Relaxed crystal structures

Rb8Ta6O19 (I4/m), relaxed in r2SCAN:
{"group": "I4/m", "cell": {"a": 9.786, "c": 13.375}, "sites": [["Rb", "16i", 0.0869, 0.2725, 0.356], ["Ta", "4e", 0, 0, 0.1738], ["Ta", "8h", 0.1077, 0.2178, 0], ["O", "2a", 0, 0, 0], ["O", "4e", 0, 0, 0.3093], ["O", "8h", 0.0861, 0.734, 0], ["O", "8h", 0.2054, 0.3748, 0], ["O", "16i", 0.0926, 0.1781, 0.1461]]}

MgTa2O4 (Pnnm), relaxed in r2SCAN:
{"group": "Pnnm", "cell": {"a": 5.005, "b": 10.654, "c": 2.912}, "sites": [["Mg", "2a", 0, 0, 0], ["Ta", "4g", 0.3535, 0.2435, 0], ["O", "4g", 0.7008, 0.1318, 0], ["O", "4g", 0.6672, 0.3801, 0]]}

Li2Ta4O11 (R-3c), relaxed in r2SCAN:
{"group": "R-3c", "cell": {"a": 6.219, "c": 36.579}, "sites": [["Li", "12c", 0, 0, 0.1476], ["Ta", "6b", 0, 0, 0], ["Ta", "18e", 0.3586, 0, 0.25], ["O", "12c", 0, 0, 0.0933], ["O", "18e", 0.756, 0, 0.25], ["O", "36f", 0.0575, 0.2872, 0.531]]}
